Relaxed surfaces of Sc2TeSe2 (Immm)

Miller indices refer to the conventional cell with roughly a = 4.0 Å, b = 5.4 Å, c = 12.6 Å. A slab's termination, or an adsorbate's site, needn't be the most stable one. Unless it was free, the lattice is the bulk crystal's, which may come from another functional.

A (011) slab (6 Sc, 6 Se and 3 Te atoms), relaxed in r2SCAN:
15
Lattice="3.983 0 0 1.9915 6.8782 0 0 0 27.8638" pbc="T T F"
Se 1.991 5.397 7.485
Sc 3.983 3.966 8.417
Te 1.991 1.835 8.719
Sc 1.991 6.834 9.728
Se 3.983 5.225 10.648
Se 3.983 0.914 12.341
Sc 3.983 6.171 13.175
Te 1.991 4.193 13.932
Sc 3.983 2.214 14.688
Se 1.991 0.593 15.522
Se 3.983 3.16 17.216
Sc 1.991 1.551 18.136
Te 1.991 6.55 19.145
Sc 3.983 4.419 19.447
Se 1.991 2.988 20.379

A (010) slab (12 Sc, 12 Se and 6 Te atoms), relaxed in r2SCAN:
30
Lattice="3.983 0 0 0 12.665 0 0 0 28.3251" pbc="T T F"
Te 0 6.333 6.912
Se 0 2.557 7.389
Se 0 10.109 7.389
Sc 1.991 4.252 7.637
Sc 1.991 8.413 7.637
Sc 0 2.147 10.016
Sc 0 10.518 10.016
Te 1.991 0 10.063
Se 1.991 4.013 10.189
Se 1.991 8.652 10.189
Se 0 2.405 12.774
Se 0 10.26 12.774
Sc 1.991 4.215 12.894
Te 0 6.333 12.897
Sc 1.991 8.45 12.894
Te 1.991 0 15.428
Sc 0 2.117 15.431
Sc 0 10.548 15.431
Se 1.991 3.927 15.552
Se 1.991 8.738 15.552
Se 0 2.32 18.136
Se 0 10.345 18.136
Sc 1.991 4.186 18.309
Te 0 6.333 18.263
Sc 1.991 8.479 18.309
Sc 0 2.081 20.688
Sc 0 10.584 20.688
Se 1.991 3.776 20.936
Se 1.991 8.889 20.936
Te 1.991 0 21.413
